Relaxed surfaces of La10Bi8O27 (P1)

Miller indices refer to the conventional cell with roughly a = 8.2 Å, b = 10.4 Å, c = 10.4 Å, alpha = 70.9°, beta = 78.6°, gamma = 78.6°. A slab's termination, or an adsorbate's site, needn't be the most stable one. Unless it was free, the lattice is the bulk crystal's, which may come from another functional.

A (011) slab (8 Bi, 10 La and 27 O atoms), relaxed in r2SCAN with the first 21 atoms held:
45
Lattice="8.222 0 0 -0.0024 12.0831 0 0 0 26.507" pbc="T T F"
O 2.094 7.833 10.543
O 6.103 7.868 10.55
O 0.003 10.092 10.51
O 4.092 10.27 10.534
O 1.794 0.34 10.613
O 6.41 0.324 10.61
O 4.109 1.776 11.136
Bi 2.054 1.859 12.021
Bi 6.16 1.856 12.007
Bi 6.129 6.476 12.034
La 2.034 10.276 12.013
La 6.174 10.259 12.008
Bi 2.081 6.468 12.055
O 4.107 6.411 12.543
O 8.216 1.792 12.892
O 2.299 0.322 13.414
O 5.917 0.321 13.402
O 1.875 7.946 13.436
O 6.346 7.941 13.424
O 4.112 10.069 13.487
O 8.212 10.309 13.483
Bi 2.089 10.387 6.655
Bi 6.114 10.384 6.657
O 4.101 10.309 7.515
O 8.213 10.296 7.477
O 2.046 8.603 7.82
O 6.157 8.603 7.824
O 2.093 0.009 7.856
O 6.115 0.008 7.856
La 8.216 8.413 8.996
La 4.098 8.494 9.061
La 8.213 12.064 9.099
La 4.105 0.201 9.298
La 8.216 0.194 14.753
La 4.105 8.324 14.913
La 4.11 12.018 14.924
La 8.217 8.5 14.983
O 2.079 8.542 16.172
O 6.133 8.54 16.17
O 2.008 12.033 16.16
O 6.206 12.035 16.161
O 4.107 10.241 16.498
O 8.216 10.272 16.538
Bi 2.039 10.314 17.352
Bi 6.174 10.312 17.352

A (011) slab (8 Bi, 10 La and 27 O atoms), relaxed in r2SCAN with the first 12 atoms held:
45
Lattice="8.222 0 0 -0.0024 12.0831 0 0 0 26.507" pbc="T T F"
Bi 2.039 10.314 6.655
Bi 6.174 10.312 6.655
O 4.107 10.241 7.509
O 8.216 10.272 7.47
O 2.079 8.542 7.835
O 6.133 8.54 7.837
O 2.008 12.033 7.848
O 6.206 12.035 7.846
La 8.217 8.5 9.024
La 4.105 8.324 9.094
La 4.11 12.018 9.083
La 8.216 0.194 9.254
O 4.11 10.064 10.478
O 8.216 10.344 10.5
O 1.816 7.986 10.65
O 2.346 0.283 10.661
O 5.875 0.288 10.66
O 6.399 7.982 10.651
O 0 1.728 11.113
O 4.105 6.353 11.134
Bi 2.11 6.322 11.791
Bi 6.1 6.318 11.792
La 2.036 10.249 11.957
La 6.177 10.246 11.957
Bi 2.051 1.781 12.073
Bi 6.17 1.781 12.078
O 4.111 1.581 13
O 1.724 0.198 13.384
O 6.494 0.194 13.384
O 2.167 7.389 13.519
O 6.046 7.388 13.519
O 8.219 9.87 13.526
O 4.106 10.115 13.469
La 4.107 12.067 14.782
La 4.107 8.248 14.894
La 8.218 8.141 14.974
La 8.218 11.821 14.958
O 2.047 8.355 16.143
O 6.167 8.356 16.142
O 2.102 11.829 16.167
O 6.113 11.829 16.167
O 4.107 10.045 16.494
O 8.218 10.023 16.545
Bi 2.096 10.098 17.35
Bi 6.118 10.098 17.349

A (011) slab with H added as an adsorbate (8 Bi, 1 H, 10 La and 27 O atoms, net moment 1 μB), relaxed in r2SCAN with the first 12 atoms held:
46
Lattice="8.222 0 0 -0.0024 12.0831 0 0 0 26.507" pbc="T T F"
Bi 2.039 10.314 6.655
Bi 6.174 10.312 6.655
O 4.107 10.241 7.509
O 8.216 10.272 7.47
O 2.079 8.542 7.835
O 6.133 8.54 7.837
O 2.008 12.033 7.848
O 6.206 12.035 7.846
La 8.217 8.5 9.024
La 4.105 8.324 9.094
La 4.11 12.018 9.083
La 8.216 0.194 9.254
O 4.109 10.084 10.481
O 8.218 10.357 10.498
O 1.811 7.98 10.627
O 6.408 7.99 10.64
O 2.267 0.292 10.655
O 5.949 0.298 10.653
O 8.22 1.858 11.074
O 4.111 6.423 11.205
Bi 2.115 6.379 11.849
Bi 6.109 6.376 11.846
Bi 1.964 1.878 12.04
Bi 6.258 1.879 12.036
La 2.051 10.271 11.966
La 6.171 10.271 11.966
O 1.886 0.254 13.364
O 6.353 0.265 13.361
O 2.159 7.576 13.498
O 6.063 7.551 13.51
O -0.002 10.015 13.525
O 4.116 10.193 13.493
O 4.121 2.236 13.833
H 4.087 3.163 14.074
La 4.113 0.057 14.879
La 4.113 8.357 14.914
La 0.004 11.968 14.91
La 0.001 8.264 14.969
O 2.05 8.456 16.16
O 6.176 8.46 16.159
O 2.075 11.921 16.171
O 6.152 11.922 16.168
O 0.003 10.152 16.508
O 4.112 10.171 16.532
Bi 2.074 10.198 17.362
Bi 6.152 10.201 17.36

A (011) slab with H added as an adsorbate (8 Bi, 1 H, 10 La and 27 O atoms, net moment 1 μB), relaxed in r2SCAN with the first 12 atoms held:
46
Lattice="8.222 0 0 -0.0024 12.0831 0 0 0 26.507" pbc="T T F"
Bi 2.039 10.314 6.655
Bi 6.174 10.312 6.655
O 4.107 10.241 7.509
O 8.216 10.272 7.47
O 2.079 8.542 7.835
O 6.133 8.54 7.837
O 2.008 12.033 7.848
O 6.206 12.035 7.846
La 8.217 8.5 9.024
La 4.105 8.324 9.094
La 4.11 12.018 9.083
La 8.216 0.194 9.254
O 4.086 10.108 10.506
O 0.002 10.371 10.504
O 1.917 8.042 10.6
O 5.849 0.314 10.706
O 2.338 0.392 10.652
O 6.415 8.092 10.699
O 4.161 6.354 10.806
O 8.168 1.72 11.149
Bi 6.068 6.334 11.696
La 2.028 10.198 11.92
La 6.141 10.279 11.929
Bi 6.153 1.889 12.024
Bi 2.237 6.507 11.969
Bi 1.977 1.817 12.095
O 4.061 1.683 12.996
O 1.721 0.181 13.427
O 1.967 8.169 13.39
O 6.465 0.437 13.497
O 5.924 7.364 13.501
O 4.146 10.194 13.522
O 7.972 9.976 13.557
La 4.074 0.126 14.633
La 3.993 8.187 14.73
La 8.155 8.109 14.802
La 8.169 11.818 14.914
O 1.992 7.124 15.864
O 6.097 8.441 16.051
O 6.006 11.6 16.162
O 2.129 0.141 16.298
O 0.426 9.875 16.462
O 3.729 9.768 16.709
H 2.022 6.849 16.784
Bi 5.817 9.968 17.36
Bi 2.007 10.65 17.564

A (011) slab with H added as an adsorbate (8 Bi, 1 H, 10 La and 27 O atoms, net moment 1 μB), relaxed in r2SCAN with the first 12 atoms held:
46
Lattice="8.222 0 0 -0.0024 12.0831 0 0 0 26.507" pbc="T T F"
Bi 2.039 10.314 6.655
Bi 6.174 10.312 6.655
O 4.107 10.241 7.509
O 8.216 10.272 7.47
O 2.079 8.542 7.835
O 6.133 8.54 7.837
O 2.008 12.033 7.848
O 6.206 12.035 7.846
La 8.217 8.5 9.024
La 4.105 8.324 9.094
La 4.11 12.018 9.083
La 8.216 0.194 9.254
O 4.108 10.114 10.501
O 8.215 10.38 10.501
O 6.298 8.084 10.632
O 2.371 0.337 10.67
O 5.865 0.361 10.695
O 1.789 8.089 10.676
O 4.057 6.412 10.827
O 0.03 1.679 11.206
Bi 2.162 6.387 11.755
Bi 6.003 6.481 11.942
La 6.187 10.203 11.935
La 2.075 10.281 11.912
Bi 2.076 1.899 11.996
Bi 6.207 1.833 12.102
O 4.135 1.77 13.028
O 1.814 0.394 13.432
O 6.25 8.032 13.45
O 6.441 0.249 13.503
O 2.304 7.538 13.48
O 0.165 10.053 13.545
O 4.094 10.245 13.471
La 4.105 0.149 14.646
La 0.082 8.253 14.844
La 4.218 8.346 14.798
La 0.085 11.957 14.887
O 2.141 8.562 16.069
O 2.172 11.924 16.151
O 6.26 8.221 16.275
O 6.21 0.146 16.479
O 4.327 10.185 16.475
O 8.175 10.161 16.493
H 6.128 0.723 17.244
Bi 2.239 10.218 17.296
Bi 6.243 9.944 17.42

A (011) slab with H added as an adsorbate (8 Bi, 1 H, 10 La and 27 O atoms, net moment 1 μB), relaxed in r2SCAN with the first 12 atoms held:
46
Lattice="8.222 0 0 -0.0024 12.0831 0 0 0 26.507" pbc="T T F"
Bi 2.089 10.387 6.655
Bi 6.114 10.384 6.656
O 4.101 10.309 7.515
O 8.213 10.296 7.477
O 2.046 8.603 7.82
O 6.157 8.603 7.824
O 2.093 0.009 7.855
O 6.115 0.008 7.856
La 8.216 8.413 8.996
La 4.098 8.494 9.061
La 8.213 12.064 9.099
La 4.105 0.201 9.297
O 2.142 7.78 10.479
O 0.042 10.119 10.473
O 4.068 10.327 10.533
O 6.088 7.998 10.573
O 6.444 0.297 10.717
O 1.74 0.44 10.654
O 4.118 1.776 11.093
Bi 6.139 1.929 11.981
Bi 6.125 6.48 12.002
La 6.162 10.23 11.995
La 2.031 10.308 11.977
Bi 2.091 1.913 12.066
Bi 2.075 6.506 12.104
O 0.01 1.814 12.943
O 4.101 6.546 12.915
O 1.882 8.223 13.299
O 2.332 0.303 13.407
O 6.361 8.007 13.41
O 5.813 0.536 13.498
O 4.168 10.091 13.525
O 8.181 10.398 13.532
La 8.177 0.299 14.645
La 4.093 8.168 14.755
La 0.023 8.407 14.808
La 4.076 11.919 14.919
O 1.991 7.264 15.842
O 6.125 8.531 16.109
O 6.232 11.695 16.136
O 1.889 0.297 16.275
O 3.587 10.047 16.51
H 1.99 7.035 16.774
O 0.27 9.932 16.776
Bi 6.367 10.096 17.387
Bi 2.007 10.841 17.59

A (011) slab with H added as an adsorbate (8 Bi, 1 H, 10 La and 27 O atoms, net moment 1 μB), relaxed in r2SCAN with the first 12 atoms held:
46
Lattice="8.222 0 0 -0.0024 12.0831 0 0 0 26.507" pbc="T T F"
Bi 2.089 10.387 6.655
Bi 6.114 10.384 6.656
O 4.101 10.309 7.515
O 8.213 10.296 7.477
O 2.046 8.603 7.82
O 6.157 8.603 7.824
O 2.093 0.009 7.855
O 6.115 0.008 7.856
La 8.216 8.413 8.996
La 4.098 8.494 9.061
La 8.213 12.064 9.099
La 4.105 0.201 9.297
O 2.137 7.674 10.465
O 6.051 7.661 10.46
O 8.199 10.128 10.493
O 4.106 10.32 10.543
O 1.87 0.338 10.641
O 6.365 0.375 10.638
O 4.098 1.958 11.076
Bi 6.091 2.006 11.938
Bi 2.072 2.006 11.967
La 1.996 10.402 12.05
Bi 2.091 6.504 12.13
Bi 6.08 6.513 12.136
La 6.164 10.403 12.06
O 4.084 6.621 12.792
O 1.759 8.111 13.343
O 6.387 8.133 13.338
O 2.156 0.434 13.369
O 5.941 0.486 13.353
O 4.081 10.244 13.537
O 8.173 10.511 13.532
O 8.167 2.479 13.835
H 0.024 3.421 13.996
La 4.065 0.094 14.909
La 8.196 0.332 14.916
La 4.074 8.437 14.888
La 8.184 8.649 14.951
O 2.053 8.654 16.141
O 6.093 8.65 16.141
O 6.136 0.047 16.171
O 2.009 0.058 16.194
O 4.069 10.369 16.488
O 8.185 10.402 16.573
Bi 2.029 10.396 17.36
Bi 6.115 10.399 17.353

A (011) slab with H added as an adsorbate (8 Bi, 1 H, 10 La and 27 O atoms, net moment 1 μB), relaxed in r2SCAN with the first 12 atoms held:
46
Lattice="8.222 0 0 -0.0024 12.0831 0 0 0 26.507" pbc="T T F"
Bi 2.089 10.387 6.655
Bi 6.114 10.384 6.656
O 4.101 10.309 7.515
O 8.213 10.296 7.477
O 2.046 8.603 7.82
O 6.157 8.603 7.824
O 2.093 0.009 7.855
O 6.115 0.008 7.856
La 8.216 8.413 8.996
La 4.098 8.494 9.061
La 8.213 12.064 9.099
La 4.105 0.201 9.297
O 2.14 7.887 10.516
O 6.064 7.897 10.519
O 8.215 10.138 10.468
O 4.099 10.372 10.513
O 1.768 0.455 10.648
O 6.438 0.452 10.647
O 4.104 1.854 11.303
Bi 2.127 6.462 12.043
Bi 6.074 6.464 12.04
La 2.022 10.231 12.046
La 6.178 10.227 12.044
Bi 2.109 1.898 12.077
Bi 6.098 1.896 12.076
O 4.098 6.442 12.987
O 1.862 8.071 13.32
O 6.332 8.072 13.323
O 2.278 0.354 13.411
O 5.929 0.354 13.411
O 4.099 10.087 13.515
O 8.21 10.362 13.506
O 8.216 2.225 13.729
H 8.214 3.178 13.857
La 4.1 8.196 14.822
La 8.209 8.4 14.878
La 8.213 0.081 14.977
La 4.1 11.92 14.985
O 2.063 8.371 16.125
O 6.136 8.371 16.127
O 2.019 11.857 16.209
O 6.18 11.858 16.21
O 4.1 10.101 16.53
O 8.21 10.126 16.529
Bi 2.044 10.079 17.358
Bi 6.155 10.08 17.359

A (011) slab (8 Bi, 10 La and 27 O atoms), relaxed in r2SCAN with the first 12 atoms held:
45
Lattice="8.222 0 0 -0.0024 12.0831 0 0 0 26.507" pbc="T T F"
Bi 2.089 10.387 6.655
Bi 6.114 10.384 6.656
O 4.101 10.309 7.515
O 8.213 10.296 7.477
O 2.046 8.603 7.82
O 6.157 8.603 7.824
O 2.093 0.009 7.855
O 6.115 0.008 7.856
La 8.216 8.413 8.996
La 4.098 8.494 9.061
La 8.213 12.064 9.099
La 4.105 0.201 9.297
O 2.164 7.635 10.452
O 6.036 7.647 10.458
O 8.217 10.096 10.493
O 4.097 10.32 10.556
O 1.736 0.394 10.667
O 6.472 0.383 10.668
O 4.107 1.794 11.08
Bi 6.161 1.949 12.008
Bi 2.048 1.951 12.015
Bi 2.109 6.499 12.135
Bi 6.09 6.499 12.132
La 2.033 10.406 12.068
La 6.171 10.402 12.067
O 4.1 6.519 12.811
O 8.219 1.871 12.973
O 1.798 8.119 13.331
O 6.405 8.113 13.336
O 2.353 0.423 13.39
O 5.858 0.429 13.391
O 8.21 10.497 13.522
O 4.106 10.173 13.56
La 8.214 0.328 14.813
La 4.103 8.4 14.918
La 4.105 0.032 14.97
La 8.213 8.625 14.952
O 2.075 8.627 16.148
O 2.006 0.038 16.19
O 6.203 0.039 16.191
O 6.129 8.627 16.15
O 4.102 10.322 16.543
O 8.213 10.359 16.549
Bi 2.032 10.381 17.363
Bi 6.172 10.381 17.364
